Relaxed structures: GaN/Al0.5625Ga0.4375N on ZnO(0001)

Each layer is strained to the substrate's lattice, and an alloy is one quasirandom cell.

A superlattice of the two layers (Al14Ga34N48), relaxed in r2SCAN:
96
Lattice="6.456 0 0 -3.228 5.5911 0 0 0 30.4148" pbc="T T T"
N 1.614 0.934 0.634
N -0.001 3.722 0.637
N 3.229 3.722 0.638
N 4.842 0.934 0.686
Ga 0.006 1.866 1.273
Ga 3.222 1.865 1.273
Ga -1.614 4.659 1.257
Ga 1.614 4.65 1.264
N 0.003 1.864 3.233
N 3.225 1.864 3.233
N -1.614 4.659 3.224
N 1.614 4.656 3.228
Ga 1.614 0.93 3.843
Ga 4.842 0.93 3.836
Ga -0.001 3.728 3.84
Ga 3.229 3.728 3.84
N 1.614 0.93 5.806
N 4.842 0.931 5.802
N -0.001 3.728 5.804
N 3.228 3.728 5.804
Ga -0.001 1.863 6.413
Ga 3.228 1.863 6.413
Ga -1.614 4.658 6.416
Ga 1.614 4.659 6.413
N 0 1.864 8.377
N 3.228 1.864 8.377
N -1.614 4.659 8.379
N 1.614 4.659 8.377
Ga 1.614 0.932 8.986
Ga 4.842 0.932 8.986
Ga 0 3.728 8.988
Ga 3.228 3.728 8.988
N 1.614 0.932 10.948
N 4.842 0.932 10.948
N 0 3.728 10.952
N 3.227 3.728 10.953
Ga 0 1.862 11.558
Ga 3.228 1.862 11.558
Ga -1.614 4.662 11.561
Ga 1.613 4.662 11.562
N -0.001 1.862 13.52
N 3.228 1.862 13.52
N -1.614 4.663 13.525
N 1.613 4.664 13.529
Ga 1.614 0.936 14.139
Ga 4.842 0.937 14.142
Ga -0.001 3.725 14.13
Ga 3.229 3.726 14.127
N 1.614 0.972 16.109
N 4.842 0.974 16.118
N -0.002 3.686 16.09
N 3.23 3.686 16.085
Al 0.003 1.864 16.676
Al 3.225 1.865 16.672
Ga -1.615 4.658 16.679
Ga 1.615 4.655 16.673
N 0.037 1.886 18.576
N 3.191 1.889 18.568
N 1.616 4.616 18.628
N -1.616 4.657 18.642
Al 1.617 0.936 19.155
Ga 4.839 0.939 19.16
Al -0.001 3.725 19.17
Al 3.23 3.721 19.176
N 1.652 0.915 21.046
N 4.807 0.917 21.109
N 3.23 3.723 21.079
N -0.001 3.765 21.063
Ga 0.01 1.863 21.646
Al 3.22 1.864 21.643
Al -1.613 4.665 21.629
Al 1.615 4.655 21.631
N 3.188 1.842 23.538
N -1.615 4.706 23.532
N 1.614 4.661 23.523
N 0.037 1.842 23.594
Ga -0.003 3.734 24.142
Ga 3.231 3.726 24.133
Al 1.62 0.931 24.153
Ga 4.835 0.933 24.153
N 1.618 0.97 26.06
N 4.84 0.973 26.121
N -0.003 3.69 26.094
N 3.232 3.687 26.088
Al 0.009 1.86 26.659
Al 3.22 1.861 26.665
Ga -1.614 4.665 26.673
Ga 1.615 4.656 26.672
N 0.041 1.883 28.559
N 3.188 1.884 28.562
N 1.615 4.616 28.622
N -1.614 4.661 28.636
Al 1.614 0.937 29.152
Ga 4.843 0.939 29.15
Al 0 3.72 29.157
Al 3.229 3.72 29.159

A superlattice of the two layers (Al15Ga33N48), relaxed in r2SCAN:
96
Lattice="6.456 0 0 -3.228 5.5911 0 0 0 30.4148" pbc="T T T"
N 3.225 1.865 0.628
N -1.614 4.66 0.618
N 1.614 4.656 0.623
N 0.002 1.864 0.684
Ga 1.621 0.926 1.262
Ga 4.835 0.927 1.257
Ga -0.001 3.736 1.26
Ga 3.229 3.728 1.251
N 1.617 0.929 3.225
N 4.839 0.93 3.222
N -0.001 3.731 3.224
N 3.229 3.728 3.218
Ga -0.001 1.863 3.827
Ga 3.228 1.864 3.834
Ga -1.615 4.658 3.836
Ga 1.615 4.659 3.834
N 0 1.863 5.795
N 3.228 1.864 5.799
N -1.615 4.658 5.801
N 1.615 4.659 5.799
Ga 1.613 0.932 6.408
Ga 4.842 0.932 6.408
Ga 0 3.726 6.408
Ga 3.228 3.727 6.411
N 1.614 0.932 8.374
N 4.842 0.932 8.374
N 0 3.727 8.374
N 3.227 3.727 8.376
Ga -0.001 1.863 8.985
Ga 3.228 1.863 8.985
Ga -1.614 4.659 8.982
Ga 1.613 4.66 8.985
N -1.614 4.659 10.946
N 1.613 4.66 10.95
N -0.001 1.863 10.95
N 3.228 1.863 10.95
Ga 1.613 0.931 11.559
Ga 4.842 0.932 11.564
Ga -0.001 3.728 11.558
Ga 3.229 3.728 11.556
N 1.613 0.929 13.523
N 4.842 0.931 13.532
N -0.002 3.729 13.523
N 3.23 3.729 13.519
Ga 0.003 1.866 14.138
Ga 3.225 1.867 14.134
Ga -1.616 4.658 14.14
Ga 1.615 4.654 14.135
N 0.036 1.885 16.104
N 3.191 1.888 16.097
N 1.616 4.615 16.102
N -1.616 4.657 16.116
Al 1.617 0.929 16.656
Ga 4.839 0.931 16.661
Al -0.002 3.731 16.662
Al 3.23 3.728 16.669
N 1.652 0.911 18.547
N 4.807 0.914 18.611
N 3.23 3.727 18.576
N -0.001 3.769 18.559
Ga 0.009 1.864 19.144
Al 3.22 1.864 19.14
Al -1.613 4.665 19.132
Al 1.615 4.655 19.134
N 3.188 1.842 21.038
N -1.614 4.705 21.036
N 1.614 4.659 21.028
N 0.038 1.842 21.095
Ga -0.003 3.733 21.649
Ga 3.231 3.725 21.638
Al 1.62 0.931 21.657
Ga 4.835 0.933 21.657
N 1.617 0.971 23.567
N 4.84 0.973 23.628
N -0.003 3.69 23.603
N 3.232 3.687 23.594
Al 0.009 1.861 24.171
Al 3.22 1.862 24.173
Ga -1.616 4.665 24.181
Ga 1.616 4.655 24.18
N 0.04 1.883 26.076
N 3.188 1.887 26.072
N 1.617 4.616 26.132
N -1.616 4.66 26.146
Al 1.617 0.936 26.667
Ga 4.84 0.938 26.662
Al 0 3.724 26.67
Al 3.229 3.721 26.678
N 1.652 0.914 28.561
N 4.806 0.914 28.613
N 3.229 3.723 28.581
N 0 3.766 28.563
Al 3.223 1.867 29.148
Al -1.613 4.659 29.132
Al 1.615 4.652 29.14
Ga 0.006 1.866 29.152
